Relaxed structures: I4/m Zr5Te4(110) on Fm-3m CaO(100)

4 cells of Zr5Te4(110) on 10 of CaO(100), with [001] along [01-3]; the film is strained by −0.8% and −2.1% in the plane and +1.4% along its normal. The learned potential PET-MAD placed the film on the substrate, for up to three pairs of terminations. DFT then relaxed up to 6 Å on each side of the interface, with the rest of the substrate held and the rest of the film rigid, and the same atoms of each slab alone.

The interface (80 Ca, 80 O, 32 Te and 40 Zr atoms), relaxed in r2SCAN+rVV10:
232
Lattice="3.3892 6.7783 0 -13.5567 6.7783 0 0 0 46.08" pbc="T T F"
Ca -1.694 1.692 6.8
O -3.39 3.386 6.831
O -0.001 3.386 6.831
Ca -8.472 5.081 6.8
Ca -5.083 5.081 6.8
Ca -1.694 5.081 6.8
Ca 1.696 5.081 6.8
O -10.168 6.775 6.831
O -6.779 6.775 6.831
O -3.39 6.775 6.831
O -0.001 6.775 6.831
O 3.389 6.775 6.831
Ca -11.861 8.47 6.8
Ca -8.472 8.47 6.8
Ca -5.083 8.47 6.8
Ca -1.694 8.47 6.8
O -10.168 10.165 6.831
O -6.779 10.165 6.831
O -3.39 10.165 6.831
Ca -8.472 11.859 6.8
Ca 0.001 -0.001 9.166
O -1.695 1.694 9.176
Ca -6.778 3.388 9.166
Ca -3.389 3.388 9.166
Ca 0.001 3.388 9.166
O -8.474 5.084 9.176
O -5.085 5.084 9.176
O -1.695 5.084 9.176
O 1.694 5.084 9.176
Ca -10.167 6.777 9.166
Ca -6.778 6.777 9.166
Ca -3.388 6.777 9.166
Ca 0.001 6.777 9.166
O -11.863 8.473 9.176
O -8.474 8.473 9.176
O -5.085 8.473 9.176
O -1.695 8.473 9.176
Ca -10.167 10.166 9.166
Ca -6.778 10.166 9.166
O -8.474 11.862 9.176
O 0 0 11.558
Ca -1.695 1.695 11.558
O -6.778 3.389 11.558
O -3.389 3.389 11.558
O 0 3.389 11.558
Ca -8.473 5.084 11.558
Ca -5.084 5.084 11.558
Ca -1.695 5.084 11.558
Ca 1.695 5.084 11.558
O -10.168 6.778 11.558
O -6.778 6.778 11.558
O -3.389 6.778 11.558
O 0 6.778 11.558
Ca -11.862 8.473 11.558
Ca -8.473 8.473 11.558
Ca -5.084 8.473 11.558
Ca -1.695 8.473 11.558
O -10.168 10.168 11.558
O -6.778 10.168 11.558
Ca -8.473 11.862 11.558
Ca 0 0 13.954
O -1.695 1.695 13.954
Ca -6.778 3.389 13.954
Ca -3.389 3.389 13.954
Ca 0 3.389 13.954
O -8.473 5.084 13.954
O -5.084 5.084 13.954
O -1.695 5.084 13.954
O 1.695 5.084 13.954
Ca -10.168 6.778 13.954
Ca -6.778 6.778 13.954
Ca -3.389 6.778 13.954
Ca 0 6.778 13.954
O -11.862 8.473 13.954
O -8.473 8.473 13.954
O -5.084 8.473 13.954
O -1.695 8.473 13.954
Ca -10.168 10.168 13.954
Ca -6.778 10.168 13.954
O -8.473 11.862 13.954
O 0 0 16.351
Ca -1.695 1.695 16.351
O -6.778 3.389 16.351
O -3.389 3.389 16.351
O 0 3.389 16.351
Ca -8.473 5.084 16.351
Ca -5.084 5.084 16.351
Ca -1.695 5.084 16.351
Ca 1.695 5.084 16.351
O -10.168 6.778 16.351
O -6.778 6.778 16.351
O -3.389 6.778 16.351
O 0 6.778 16.351
Ca -11.862 8.473 16.351
Ca -8.473 8.473 16.351
Ca -5.084 8.473 16.351
Ca -1.695 8.473 16.351
O -10.168 10.168 16.351
O -6.778 10.168 16.351
Ca -8.473 11.862 16.351
Ca 0 0 18.747
O -1.695 1.695 18.747
Ca -6.778 3.389 18.747
Ca -3.389 3.389 18.747
Ca 0 3.389 18.747
O -8.473 5.084 18.747
O -5.084 5.084 18.747
O -1.695 5.084 18.747
O 1.695 5.084 18.747
Ca -10.168 6.778 18.747
Ca -6.778 6.778 18.747
Ca -3.389 6.778 18.747
Ca 0 6.778 18.747
O -11.862 8.473 18.747
O -8.473 8.473 18.747
O -5.084 8.473 18.747
O -1.695 8.473 18.747
Ca -10.168 10.168 18.747
Ca -6.778 10.168 18.747
O -8.473 11.862 18.747
Ca -1.698 1.719 21.139
O -3.378 3.397 21.12
Ca -5.084 5.068 21.116
Ca -1.686 5.094 21.141
Ca 1.706 5.114 21.066
Ca -5.102 8.446 21.074
Ca -11.843 8.501 21.138
Ca -8.469 8.461 21.148
Ca -1.686 8.466 21.124
O -10.195 10.212 21.146
Ca -8.447 11.864 21.137
O 0.043 3.449 21.171
Ca -8.498 5.052 21.16
O -10.166 6.782 21.153
O -6.774 6.78 21.156
O -3.42 6.797 21.164
O 0.046 6.761 21.172
O 3.381 6.779 21.152
O -6.745 10.116 21.175
O -3.439 10.107 21.158
O -5.133 5.031 23.341
O -1.677 1.757 23.409
O -1.654 5.111 23.424
O -8.478 8.448 23.421
O -1.683 8.472 23.366
O -11.873 8.594 23.442
O -8.448 11.848 23.382
Ca -6.695 3.365 23.525
O -8.485 4.981 23.478
Ca -6.886 6.647 23.541
Ca -13.44 6.914 23.5
Ca -10.098 10.145 23.521
Ca -3.395 3.4 23.558
Ca -0.085 3.416 23.572
Ca -3.334 6.664 23.568
Ca -10.165 6.779 23.611
Ca -0.031 6.895 23.619
Ca -6.85 10.188 23.676
O 1.836 5.352 24.193
O -5.198 8.205 24.202
Zr 2.146 5.507 26.222
Zr -5.16 7.879 26.242
Te -4.191 5.018 26.48
Te -11.925 6.454 26.488
Te -2.358 8.238 26.501
Te -9.972 9.856 26.589
Zr 0.767 2.428 26.824
Zr -6.942 4.088 26.877
Te -1.988 1.535 27.135
Te -7.855 6.82 27.141
Te -0.419 5.011 27.237
Te -6.312 10.229 27.256
Zr -4.281 2.841 28.577
Zr -2.619 6.212 28.647
Zr -10.253 7.836 28.613
Zr -8.562 11.299 28.677
Zr 0.217 0.49 29.049
Zr -5.666 5.689 29.048
Zr 1.921 3.91 29.063
Zr -4.001 9.011 29.061
Zr -1.146 3.275 29.438
Zr -8.717 5.083 29.438
Zr 0.563 6.724 29.453
Zr -7.067 8.425 29.458
Te -3.428 4.479 30.827
Te -1.72 7.904 30.822
Te -9.372 9.543 30.839
Te -11.044 6.183 30.866
Zr -6.148 3.728 31.55
Zr -4.453 7.117 31.55
Zr -12.079 8.812 31.55
Zr -10.384 12.201 31.55
Te -1.345 1.329 31.594
Te 0.349 4.718 31.594
Te -7.276 6.413 31.594
Te -5.582 9.802 31.594
Zr -0.217 0.738 34.235
Te -5.022 3.131 34.196
Zr 1.478 4.127 34.235
Zr -6.148 5.822 34.235
Te -3.327 6.52 34.196
Te -10.953 8.215 34.196
Zr -4.453 9.211 34.235
Te -9.259 11.604 34.196
Te -1.217 3.367 34.987
Te -8.843 5.062 34.987
Te 0.478 6.756 34.987
Te -7.148 8.451 34.987
Zr -3.552 4.522 36.314
Zr -11.178 6.216 36.314
Zr -1.858 7.911 36.314
Zr -9.483 9.605 36.314
Zr 1.049 2.227 36.721
Zr -6.577 3.921 36.721
Zr 2.744 5.616 36.721
Zr -4.882 7.311 36.721
Zr -1.972 1.62 37.228
Zr -0.278 5.009 37.228
Zr -7.903 6.704 37.228
Zr -6.209 10.093 37.228
Te -4.29 2.774 38.559
Te -2.596 6.163 38.559
Te -10.221 7.858 38.559
Te -8.527 11.247 38.559
Zr -5.337 5.419 39.002
Zr -12.963 7.114 39.002
Zr -3.643 8.808 39.002
Zr -11.268 10.503 39.002
Te -0.473 2.986 39.34
Te -8.098 4.681 39.34
Te 1.222 6.376 39.34
Te -6.404 8.07 39.34

The strained slab of I4/m Zr5Te4(110) alone (32 Te and 40 Zr atoms), relaxed in r2SCAN+rVV10:
72
Lattice="3.3892 6.7783 0 -13.5567 6.7783 0 0 0 25.92" pbc="T T F"
Te -4.125 4.852 6.534
Te -11.751 6.547 6.534
Te -2.431 8.241 6.534
Te -10.056 9.936 6.534
Zr 0.716 2.433 6.853
Zr -6.91 4.127 6.853
Zr 2.41 5.821 6.853
Zr -5.216 7.516 6.853
Te -2.01 1.677 7.29
Te -0.315 5.067 7.291
Te -7.941 6.761 7.291
Te -6.246 10.15 7.29
Zr -4.285 2.813 8.661
Zr -2.59 6.203 8.661
Zr -10.216 7.897 8.661
Zr -8.521 11.287 8.661
Zr 0.264 0.541 9.13
Zr 1.959 3.93 9.13
Zr -5.667 5.624 9.13
Zr -3.972 9.014 9.13
Zr -1.094 3.338 9.528
Zr -8.72 5.032 9.528
Zr 0.6 6.727 9.528
Zr -7.025 8.422 9.528
Te -3.397 4.487 10.881
Te -11.022 6.181 10.881
Te -1.702 7.876 10.881
Te -9.328 9.57 10.881
Zr -6.11 3.726 11.618
Zr -4.415 7.116 11.618
Zr -12.041 8.81 11.618
Zr -10.346 12.199 11.618
Te -1.307 1.328 11.663
Te 0.388 4.717 11.663
Te -7.238 6.412 11.663
Te -5.543 9.801 11.663
Zr -0.178 0.737 14.303
Te -4.984 3.129 14.264
Zr 1.516 4.126 14.303
Zr -6.109 5.821 14.303
Te -3.289 6.519 14.264
Te -10.915 8.213 14.264
Zr -4.415 9.21 14.303
Te -9.22 11.602 14.264
Te -1.179 3.366 15.055
Te -8.804 5.06 15.055
Te 0.516 6.755 15.055
Te -7.11 8.45 15.055
Zr -3.514 4.52 16.383
Zr -11.14 6.215 16.383
Zr -1.819 7.91 16.383
Zr -9.445 9.604 16.383
Zr 1.087 2.225 16.789
Zr -6.538 3.92 16.789
Zr 2.782 5.615 16.789
Zr -4.844 7.309 16.789
Zr -1.934 1.619 17.297
Zr -0.239 5.008 17.297
Zr -7.865 6.702 17.297
Zr -6.17 10.092 17.297
Te -4.252 2.773 18.628
Te -2.557 6.162 18.628
Te -10.183 7.856 18.628
Te -8.489 11.245 18.628
Zr -5.299 5.418 19.07
Zr -12.925 7.112 19.07
Zr -3.605 8.807 19.07
Zr -11.23 10.502 19.07
Te -0.434 2.985 19.408
Te -8.06 4.68 19.408
Te 1.26 6.374 19.408
Te -6.365 8.069 19.408
